Relaxed structures from a DFT study of C2H6 adsorbed on Ge(100)-(2×1), with one H on each dimer atom

They can include metastable forms and reference structures, such as a clean host or a free molecule. Learned potentials proposed many of the starting structures, and made any amorphous part.

A slab (C2Ge56H30), relaxed in r2SCAN+rVV10 with the first 32 atoms held:
88
Lattice="11.3135 0 0 0 11.3135 0 0 0 32" pbc="T T F"
H 3.677 0.849 5.007
H 9.331 0.846 5
H 4.808 1.98 5.007
H 10.467 1.982 5
H 0.846 3.674 5
H 6.505 3.677 5.007
H 1.982 4.811 5
H 7.637 4.808 5.007
H 3.674 6.503 5
H 9.334 6.505 5.007
H 4.811 7.639 5
H 10.465 7.637 5.007
H 0.849 9.334 5.007
H 6.503 9.331 5
H 1.98 10.465 5.007
H 7.639 10.467 5
Ge 2.828 0 5.937
Ge 8.485 0 5.937
Ge 0 2.828 5.937
Ge 5.657 2.828 5.937
Ge 2.828 5.657 5.937
Ge 8.485 5.657 5.937
Ge 0 8.485 5.937
Ge 5.657 8.485 5.937
Ge 1.414 1.414 7.352
Ge 7.071 1.414 7.352
Ge 4.243 4.243 7.352
Ge 9.899 4.243 7.352
Ge 1.414 7.071 7.352
Ge 7.071 7.071 7.352
Ge 4.243 9.899 7.352
Ge 9.899 9.899 7.352
Ge 11.291 0.021 8.758
Ge 8.506 2.807 8.758
Ge 2.807 2.853 8.758
Ge 0.024 5.635 8.758
Ge 5.633 5.679 8.759
Ge 2.85 8.461 8.758
Ge 8.464 8.507 8.758
Ge 5.679 11.293 8.758
Ge 4.243 1.417 10.083
Ge 7.068 4.242 10.084
Ge 9.903 7.072 10.083
Ge 1.413 9.896 10.083
Ge 9.899 1.415 10.252
Ge 1.418 4.247 10.255
Ge 4.239 7.068 10.256
Ge 7.069 9.898 10.252
Ge 2.829 -0.001 11.437
Ge 8.486 5.657 11.439
Ge 5.653 2.832 11.451
Ge 0.003 8.481 11.451
Ge 8.483 -0.001 11.709
Ge 0.002 2.832 11.706
Ge 2.829 5.658 11.727
Ge 5.654 8.484 11.711
Ge 1.497 1.333 12.989
Ge 6.989 1.494 12.999
Ge 4.325 4.16 13.021
Ge 9.819 4.327 12.994
Ge 7.153 6.987 12.995
Ge 1.332 7.155 13.022
Ge 9.978 9.818 12.998
Ge 4.157 9.982 12.997
Ge 5.127 0.526 14.257
Ge 3.357 2.284 14.259
Ge 7.963 3.354 14.254
Ge 6.205 5.122 14.261
Ge 10.77 6.189 14.264
Ge 9.01 7.957 14.256
Ge 2.291 9.035 14.263
Ge 0.524 10.794 14.251
H 5.501 0.147 15.7
H 2.962 2.63 15.703
H 8.342 2.979 15.697
H 2.586 5.211 15.691
H 5.871 5.504 15.711
H 11.12 5.802 15.71
H 8.629 8.333 15.699
H 2.666 8.702 15.715
H 0.149 11.176 15.694
H 3.688 6.467 16.25
C 2.928 5.755 16.577
H 2.079 6.332 16.95
H 4.318 4.234 17.26
C 3.47 4.809 17.637
H 2.709 4.098 17.961
H 3.81 5.357 18.517

A slab (C2Ge56H30), relaxed in r2SCAN+rVV10 with the first 32 atoms held:
88
Lattice="11.3135 0 0 0 11.3135 0 0 0 32" pbc="T T F"
H 3.677 0.849 5.007
H 9.331 0.846 5
H 4.808 1.98 5.007
H 10.467 1.982 5
H 0.846 3.674 5
H 6.505 3.677 5.007
H 1.982 4.811 5
H 7.637 4.808 5.007
H 3.674 6.503 5
H 9.334 6.505 5.007
H 4.811 7.639 5
H 10.465 7.637 5.007
H 0.849 9.334 5.007
H 6.503 9.331 5
H 1.98 10.465 5.007
H 7.639 10.467 5
Ge 2.828 0 5.937
Ge 8.485 0 5.937
Ge 0 2.828 5.937
Ge 5.657 2.828 5.937
Ge 2.828 5.657 5.937
Ge 8.485 5.657 5.937
Ge 0 8.485 5.937
Ge 5.657 8.485 5.937
Ge 1.414 1.414 7.352
Ge 7.071 1.414 7.352
Ge 4.243 4.243 7.352
Ge 9.899 4.243 7.352
Ge 1.414 7.071 7.352
Ge 7.071 7.071 7.352
Ge 4.243 9.899 7.352
Ge 9.899 9.899 7.352
Ge 11.291 0.021 8.758
Ge 8.507 2.806 8.757
Ge 2.806 2.852 8.758
Ge 0.023 5.635 8.758
Ge 5.633 5.68 8.758
Ge 2.85 8.463 8.758
Ge 8.464 8.507 8.758
Ge 5.679 11.292 8.758
Ge 4.242 1.415 10.081
Ge 7.068 4.242 10.08
Ge 9.902 7.072 10.084
Ge 1.413 9.897 10.084
Ge 9.9 1.414 10.252
Ge 1.415 4.244 10.256
Ge 4.239 7.069 10.255
Ge 7.071 9.899 10.253
Ge 2.827 0.002 11.441
Ge 5.656 2.828 11.444
Ge 8.483 5.657 11.437
Ge 0.004 8.482 11.452
Ge 8.486 0 11.711
Ge 0 2.829 11.712
Ge 2.826 5.657 11.722
Ge 5.655 8.485 11.709
Ge 1.498 1.332 13.001
Ge 6.989 1.496 12.999
Ge 4.326 4.157 13.006
Ge 9.813 4.327 12.994
Ge 7.152 6.988 12.994
Ge 1.331 7.152 13.021
Ge 9.982 9.818 13.002
Ge 4.159 9.983 12.995
Ge 5.128 0.527 14.256
Ge 3.363 2.29 14.261
Ge 7.955 3.36 14.256
Ge 6.192 5.126 14.256
Ge 10.767 6.187 14.261
Ge 9.009 7.956 14.255
Ge 2.3 9.025 14.264
Ge 0.53 10.785 14.26
H 5.504 0.147 15.698
H 2.992 2.65 15.709
H 8.335 2.985 15.699
H 5.829 5.509 15.699
H 3.051 5.571 15.716
H 11.102 5.796 15.708
H 8.627 8.331 15.698
H 2.692 8.676 15.71
H 0.154 11.165 15.703
C 2.633 5.671 16.723
H 1.944 6.517 16.703
H 2.047 4.773 16.924
H 4.314 6.768 17.55
H 4.415 5.027 17.789
C 3.725 5.873 17.762
H 3.303 5.986 18.762

A slab (C2Ge56H30), relaxed in r2SCAN+rVV10 with the first 32 atoms held:
88
Lattice="11.3135 0 0 0 11.3135 0 0 0 32" pbc="T T F"
H 3.677 0.849 5.007
H 9.331 0.846 5
H 4.808 1.98 5.007
H 10.467 1.982 5
H 0.846 3.674 5
H 6.505 3.677 5.007
H 1.982 4.811 5
H 7.637 4.808 5.007
H 3.674 6.503 5
H 9.334 6.505 5.007
H 4.811 7.639 5
H 10.465 7.637 5.007
H 0.849 9.334 5.007
H 6.503 9.331 5
H 1.98 10.465 5.007
H 7.639 10.467 5
Ge 2.828 0 5.937
Ge 8.485 0 5.937
Ge 0 2.828 5.937
Ge 5.657 2.828 5.937
Ge 2.828 5.657 5.937
Ge 8.485 5.657 5.937
Ge 0 8.485 5.937
Ge 5.657 8.485 5.937
Ge 1.414 1.414 7.352
Ge 7.071 1.414 7.352
Ge 4.243 4.243 7.352
Ge 9.899 4.243 7.352
Ge 1.414 7.071 7.352
Ge 7.071 7.071 7.352
Ge 4.243 9.899 7.352
Ge 9.899 9.899 7.352
Ge 11.292 0.023 8.758
Ge 8.509 2.806 8.758
Ge 2.805 2.851 8.758
Ge 0.022 5.633 8.758
Ge 5.636 5.678 8.758
Ge 2.851 8.463 8.757
Ge 8.464 8.506 8.758
Ge 5.679 11.291 8.758
Ge 4.241 1.413 10.082
Ge 7.073 4.243 10.083
Ge 9.899 7.068 10.084
Ge 1.415 9.899 10.082
Ge 9.902 1.417 10.255
Ge 1.413 4.241 10.255
Ge 4.242 7.069 10.252
Ge 7.071 9.898 10.253
Ge 2.828 -0.001 11.445
Ge 5.657 2.828 11.439
Ge 8.489 5.652 11.449
Ge 0 8.485 11.441
Ge 8.488 0 11.709
Ge 0.001 2.829 11.722
Ge 2.827 5.655 11.713
Ge 5.657 8.482 11.711
Ge 1.499 1.329 13.009
Ge 6.99 1.496 12.993
Ge 4.326 4.157 12.998
Ge 9.818 4.324 13.017
Ge 7.153 6.987 13
Ge 1.331 7.154 12.999
Ge 9.983 9.818 12.997
Ge 4.161 9.978 12.999
Ge 5.134 0.525 14.254
Ge 3.372 2.29 14.257
Ge 7.947 3.356 14.262
Ge 6.186 5.124 14.259
Ge 10.78 6.199 14.263
Ge 9.014 7.959 14.256
Ge 2.299 9.013 14.259
Ge 0.532 10.776 14.261
H 5.513 0.15 15.697
H 3.014 2.664 15.704
H 8.297 2.965 15.706
H 5.805 5.501 15.701
H 11.157 5.85 15.711
H 8.638 8.338 15.699
H 2.675 8.633 15.701
H 0.15 11.14 15.706
H 0.439 3.103 15.775
C 0.073 3.061 16.805
H 10.401 3.531 16.818
H 11.253 2.008 17.061
H 1.171 4.801 17.499
H 2.011 3.278 17.763
C 1.028 3.752 17.767
H 0.65 3.722 18.79

A slab (C2Ge56H30), relaxed in r2SCAN+rVV10 with the first 32 atoms held:
88
Lattice="11.3135 0 0 0 11.3135 0 0 0 32" pbc="T T F"
H 3.677 0.849 5.007
H 9.331 0.846 5
H 4.808 1.98 5.007
H 10.467 1.982 5
H 0.846 3.674 5
H 6.505 3.677 5.007
H 1.982 4.811 5
H 7.637 4.808 5.007
H 3.674 6.503 5
H 9.334 6.505 5.007
H 4.811 7.639 5
H 10.465 7.637 5.007
H 0.849 9.334 5.007
H 6.503 9.331 5
H 1.98 10.465 5.007
H 7.639 10.467 5
Ge 2.828 0 5.937
Ge 8.485 0 5.937
Ge 0 2.828 5.937
Ge 5.657 2.828 5.937
Ge 2.828 5.657 5.937
Ge 8.485 5.657 5.937
Ge 0 8.485 5.937
Ge 5.657 8.485 5.937
Ge 1.414 1.414 7.352
Ge 7.071 1.414 7.352
Ge 4.243 4.243 7.352
Ge 9.899 4.243 7.352
Ge 1.414 7.071 7.352
Ge 7.071 7.071 7.352
Ge 4.243 9.899 7.352
Ge 9.899 9.899 7.352
Ge 11.291 0.021 8.758
Ge 8.507 2.805 8.758
Ge 2.806 2.852 8.757
Ge 0.022 5.636 8.758
Ge 5.634 5.679 8.758
Ge 2.849 8.463 8.758
Ge 8.463 8.507 8.758
Ge 5.68 11.291 8.758
Ge 4.244 1.415 10.08
Ge 7.07 4.242 10.081
Ge 9.9 7.073 10.085
Ge 1.413 9.898 10.085
Ge 9.899 1.413 10.254
Ge 1.414 4.245 10.254
Ge 4.241 7.071 10.254
Ge 7.072 9.9 10.255
Ge 2.83 0.001 11.439
Ge 5.656 2.829 11.444
Ge 8.485 5.656 11.441
Ge 11.312 8.487 11.451
Ge 8.486 -0.001 11.717
Ge 0 2.829 11.711
Ge 2.827 5.659 11.717
Ge 5.657 8.485 11.712
Ge 1.499 1.333 12.995
Ge 6.987 1.498 13.002
Ge 4.325 4.16 13.002
Ge 9.816 4.325 12.999
Ge 7.154 6.987 12.998
Ge 1.33 7.156 13.01
Ge 9.982 9.817 13.013
Ge 4.16 9.984 12.998
Ge 5.124 0.532 14.26
Ge 3.359 2.297 14.259
Ge 7.954 3.361 14.26
Ge 6.189 5.127 14.259
Ge 10.778 6.184 14.264
Ge 9.011 7.95 14.265
Ge 2.301 9.022 14.263
Ge 0.536 10.791 14.262
H 5.5 0.152 15.703
H 2.978 2.672 15.702
H 8.333 2.985 15.703
H 5.813 5.506 15.702
H 11.153 5.796 15.705
H 8.615 8.317 15.705
H 2.693 8.646 15.701
H 0.166 11.195 15.698
H 0.111 8.449 16.545
H 10.382 9.49 17.508
C 11.179 8.747 17.569
H 1.494 10.167 17.775
H 10.775 7.866 18.072
H 1.882 8.549 18.349
C 1.088 9.294 18.29
H 0.843 9.598 19.309
